Relaxed surfaces of ZnLiTi4O8 (F-43m)

Miller indices refer to the conventional cell with roughly a = 8.4 Å. A slab's termination, or an adsorbate's site, needn't be the most stable one. Unless it was free, the lattice is the bulk crystal's, which may come from another functional.

A (100) slab (6 Li, 48 O, 24 Ti and 6 Zn atoms, net moment 16.7 μB), relaxed in r2SCAN:
84
Lattice="8.4176 0 0 0 8.4176 0 0 0 27.3264" pbc="T T F"
Li 6.313 2.104 7.758
O 1.158 1.191 8.271
O 3.05 3.018 8.271
O 5.424 5.389 8.33
O 7.203 7.237 8.33
O 5.113 0.907 8.399
O 7.514 3.302 8.399
O 0.896 5.115 8.545
O 3.312 7.511 8.545
Ti 3.07 1.083 8.601
Ti 1.139 3.126 8.601
Ti 7.362 5.309 8.622
Ti 5.264 7.317 8.622
Zn 4.204 4.218 9.297
Zn 0.005 8.408 9.297
O 3.229 0.96 10.456
Ti 5.258 1.02 10.485
O 7.288 1.119 10.532
O 5.338 3.09 10.532
O 0.98 3.249 10.456
Ti 7.369 3.189 10.485
O 7.458 5.205 10.498
Ti 1.112 5.329 10.496
Ti 3.097 7.297 10.496
O 5.169 7.421 10.498
O 3.13 5.298 10.57
O 1.079 7.329 10.57
Li 2.104 2.104 11.611
Li 6.313 6.313 11.656
O 1.18 5.358 12.525
O 3.029 7.269 12.525
O 5.294 1.109 12.552
Ti 7.321 1.084 12.568
Ti 5.306 3.125 12.568
O 7.333 3.1 12.552
O 0.948 0.975 12.678
O 3.261 3.234 12.678
Ti 3.214 5.202 12.663
O 5.162 5.165 12.739
Ti 0.995 7.425 12.663
O 7.464 7.461 12.739
Zn 4.143 0 13.663
Zn 0.066 4.209 13.663
O 7.464 0.957 14.587
O 5.162 3.252 14.587
O 3.261 5.184 14.648
O 0.948 7.443 14.648
Ti 0.995 0.993 14.664
Ti 3.214 3.216 14.664
O 3.029 1.149 14.801
O 1.18 3.06 14.801
Ti 5.306 5.293 14.758
O 7.333 5.318 14.774
O 5.294 7.308 14.774
Ti 7.321 7.334 14.758
Li 6.313 2.104 15.67
Li 2.104 6.313 15.716
O 5.169 0.996 16.829
O 1.079 1.089 16.756
Ti 3.097 1.121 16.83
Ti 1.112 3.088 16.83
O 3.13 3.12 16.756
O 7.458 3.213 16.829
Ti 7.369 5.229 16.842
O 5.338 5.328 16.794
O 7.288 7.298 16.794
Ti 5.258 7.398 16.842
O 0.98 5.169 16.87
O 3.229 7.458 16.87
Zn 0.005 0.01 18.03
Zn 4.204 4.199 18.03
Ti 5.264 1.101 18.704
Ti 7.362 3.108 18.704
Ti 1.139 5.292 18.726
Ti 3.07 7.334 18.726
O 3.312 0.906 18.781
O 0.896 3.303 18.781
O 7.514 5.116 18.928
O 5.113 7.51 18.928
O 7.203 1.18 18.997
O 5.424 3.029 18.997
O 3.05 5.4 19.055
O 1.158 7.227 19.055
Li 6.313 6.313 19.569

A (100) slab (3 Li, 24 O, 12 Ti and 3 Zn atoms, net moment 8.1 μB), relaxed in r2SCAN with the first 14 atoms held:
42
Lattice="5.9521 0 0 0 5.9521 0 0 0 26.3569" pbc="T T F"
O 2.976 1.371 11.559
O 2.976 4.581 11.559
Ti 1.459 0 11.662
Ti 4.494 0 11.662
O 0 1.362 11.73
O 0 4.59 11.73
Zn 2.976 2.976 12.694
O 1.362 0 13.657
O 4.59 0 13.657
Ti 0 1.459 13.725
Ti 0 4.494 13.725
O 1.371 2.976 13.829
O 4.581 2.976 13.829
Li 2.976 0 14.798
O 0 1.712 7.388
O 0 4.24 7.388
O 2.976 1.709 7.557
O 2.976 4.244 7.557
Ti 1.464 2.976 7.652
Ti 4.488 2.976 7.652
Zn 0 0 8.293
Ti 2.976 1.391 9.524
O 1.625 2.976 9.495
O 4.327 2.976 9.495
Ti 2.976 4.561 9.524
O 1.524 0 9.591
O 4.428 0 9.591
Li 0 2.976 10.618
O 0 1.594 15.783
O 0 4.358 15.783
O 2.976 1.573 15.861
Ti 1.522 2.976 15.894
Ti 4.43 2.976 15.894
O 2.976 4.379 15.861
Zn 0 0 16.979
Ti 2.976 1.427 17.76
Ti 2.976 4.526 17.76
O 1.665 2.976 17.962
O 4.287 2.976 17.962
O 1.661 0 18.051
O 4.291 0 18.051
Li 0 2.976 18.625

A (111) slab (3 Li, 24 O, 12 Ti and 3 Zn atoms, net moment 5.6 μB), relaxed in r2SCAN with the first 16 atoms held:
42
Lattice="5.9521 0 0 -2.9761 5.1547 0 0 0 28.7082" pbc="T T F"
Li 0 0 11.638
Ti 2.976 1.718 12.21
Zn 0 3.436 12.853
O 2.976 0.135 13.509
O 1.605 2.51 13.509
O 4.347 2.51 13.509
O 0 0 13.615
Ti 1.459 0.842 14.688
Ti 4.494 0.842 14.688
Ti 2.976 3.47 14.688
O 2.976 1.718 15.748
O 0 1.573 15.84
O -1.614 4.368 15.84
O 1.614 4.368 15.84
Li 0 3.436 16.498
Ti 0 0 17.07
Zn 4.31 0.812 6.342
Ti -0.06 3.438 7.562
O 0.006 1.925 8.674
O -1.321 4.204 8.67
O 1.315 4.193 8.697
O 2.988 1.712 8.842
Ti 2.992 0.024 9.826
Ti 1.519 2.58 9.785
Ti 4.447 2.566 9.828
O 0.005 3.437 10.902
O 4.329 0.943 11.004
O 1.636 0.952 10.994
O 2.974 3.271 11
Zn 2.976 1.718 17.752
O 1.343 0.775 18.339
O 4.61 0.775 18.339
O 2.977 3.604 18.339
O 0.001 3.436 18.499
Ti 0.001 1.768 19.628
Ti -1.445 4.27 19.628
Ti 1.445 4.271 19.628
O 0.001 0 20.485
O -1.425 2.614 20.505
O 1.425 2.614 20.505
O 0 5.082 20.505
Li 2.977 1.718 21.087

A (310) slab (8 Li, 64 O, 32 Ti and 8 Zn atoms, net moment 14.8 μB), relaxed in r2SCAN:
112
Lattice="8.4176 0 0 0 13.3094 0 0 0 26.6258" pbc="T T F"
O 3.444 4.858 7.468
Zn 8.061 5.691 7.533
Ti 5.386 5.099 7.675
O 1.153 6.967 7.749
O 4.985 6.853 8.106
Ti 3.011 6.755 8.225
O 2.961 8.678 8.6
O 3.245 2.092 8.792
Ti 1.048 8.54 8.862
O 7.513 8.793 8.892
Li 2.214 11.718 8.994
Ti 3.087 3.888 9.102
O 5.15 4.131 9.298
O 5.434 10.821 9.335
O 1.26 3.99 9.395
O 0.912 10.512 9.387
Ti 7.336 10.604 9.609
O 3.221 5.952 9.894
Zn 4.262 9.354 9.861
O 7.275 12.541 9.91
Ti 5.227 6.056 9.975
O 3.322 12.719 10.052
Li 6.091 2.76 10.204
O 7.182 6.127 10.167
Ti 5.366 12.563 10.219
Ti 3.117 1.327 10.463
O 5.195 1.154 10.683
O 1.234 1.426 10.681
Ti 7.341 7.997 10.7
O 0.96 8.075 10.674
O 5.326 7.953 10.775
O 3.09 3.261 11.097
Ti 0.992 3.368 11.107
Zn 0.027 0.042 11.25
O 7.476 9.928 11.339
O 7.466 3.35 11.396
Li 2.104 6.619 11.383
Ti 1.127 9.981 11.447
O 3.146 10.079 11.401
Ti 7.399 5.294 11.932
O 0.951 5.185 12.016
O 5.344 5.476 11.959
O 1.151 11.896 12.028
Ti 3.229 12.057 11.993
O 5.243 12.059 12.017
O 3.299 0.628 12.447
Zn 4.146 4.047 12.54
O 7.268 7.237 12.607
Ti 5.282 0.713 12.676
O 7.316 0.72 12.736
Ti 5.26 7.383 12.718
O 3.265 7.395 12.81
Li 6.312 10.603 12.834
O 0.974 2.834 13.169
O 5.315 2.66 13.267
Ti 7.353 2.657 13.322
Ti 3.144 9.321 13.304
O 1.106 9.319 13.359
O 5.183 9.144 13.457
Li 2.103 1.376 13.791
O 7.473 4.584 13.816
Ti 1.051 4.596 13.908
Ti 1.074 11.265 13.949
O 3.108 11.258 13.89
O 3.06 4.741 14.019
Zn 8.355 7.932 14.086
O 7.508 11.35 14.178
O 5.36 0.083 14.598
O 5.159 6.793 14.61
O 1.035 13.229 14.609
Ti 7.438 13.231 14.633
O 1.136 6.502 14.667
Ti 3.19 6.685 14.693
O 7.355 1.9 15.225
Ti 5.336 1.998 15.179
Li 6.313 5.36 15.243
O 3.258 8.629 15.23
O 3.267 2.051 15.287
Zn 4.236 11.936 15.376
Ti 5.2 8.611 15.519
O 7.298 8.717 15.529
O 1.117 4.026 15.851
Ti 3.133 3.982 15.926
O 5.442 10.553 15.945
O 0.987 10.824 15.942
O 5.169 3.903 15.952
Ti 7.325 10.651 16.162
Li 1.882 9.219 16.422
Ti 1.158 12.724 16.407
O 2.973 5.852 16.459
O 7.531 12.568 16.573
Ti 1.018 5.922 16.651
O 7.43 6.026 16.732
O 3.067 12.747 16.715
Zn 0.053 2.625 16.765
Ti 3.127 1.375 17.016
O 5.121 1.466 17.239
O 5.469 7.989 17.231
O 1.225 1.157 17.291
O 0.941 7.848 17.328
Ti 7.295 8.091 17.524
Li 6.423 0.261 17.632
O 3.304 3.185 17.734
Ti 5.257 3.438 17.764
O 7.454 9.886 17.834
O 7.169 3.301 18.026
Ti 7.22 5.224 18.4
O 0.776 5.125 18.52
O 5.362 5.011 18.877
Ti 1.177 6.879 18.951
Zn 3.852 6.287 19.093
O 7.653 7.121 19.158

A (110) slab (4 Li, 32 O, 16 Ti and 4 Zn atoms, net moment 0.6 μB), relaxed in r2SCAN:
56
Lattice="5.9521 0 0 0 8.4176 0 0 0 26.5454" pbc="T T F"
O 0 4.984 7.477
O 2.976 5.22 7.548
Ti 0 2.95 7.707
Zn 0 0.216 8.296
Ti 1.511 5.355 8.641
Ti 4.442 5.355 8.641
O 1.46 3.256 8.876
O 4.492 3.256 8.876
O 1.532 7.219 8.927
O 4.42 7.219 8.927
Li 2.976 2.189 9.028
O 0 5.125 10.106
O 2.976 5.371 10.128
Ti 2.976 7.417 10.15
Ti 0 3.238 10.303
O 2.976 0.935 10.438
O 0 1.209 10.54
Zn 2.976 4.223 11.712
Li 0 6.335 11.667
Ti 1.481 1.003 11.802
Ti 4.471 1.003 11.802
O 1.378 3.068 11.828
O 4.574 3.068 11.828
O 1.662 7.465 11.761
O 4.29 7.465 11.761
O 2.976 0.952 13.14
O 0 1.129 13.197
Ti 2.976 7.388 13.225
Ti 0 3.179 13.32
O 2.976 5.337 13.349
O 0 5.161 13.406
Ti 1.495 5.212 14.743
Ti 4.457 5.212 14.743
O 1.598 7.277 14.717
O 4.354 7.277 14.717
Zn 0 0.015 14.834
O 1.314 3.256 14.785
O 4.638 3.256 14.785
Li 2.976 2.126 14.879
O 2.976 5.418 16.005
O 0 5.144 16.108
Ti 2.976 7.447 16.242
O 2.976 0.916 16.44
O 0 1.162 16.418
Ti 0 3.208 16.396
Li 0 6.398 17.518
O 1.444 3.01 17.619
O 4.508 3.01 17.619
O 1.516 7.465 17.669
O 4.436 7.465 17.669
Ti 1.465 1.146 17.905
Ti 4.487 1.146 17.905
Zn 2.976 4.424 18.249
Ti 2.976 7.159 18.838
O 0 1.011 18.997
O 2.976 0.775 19.069
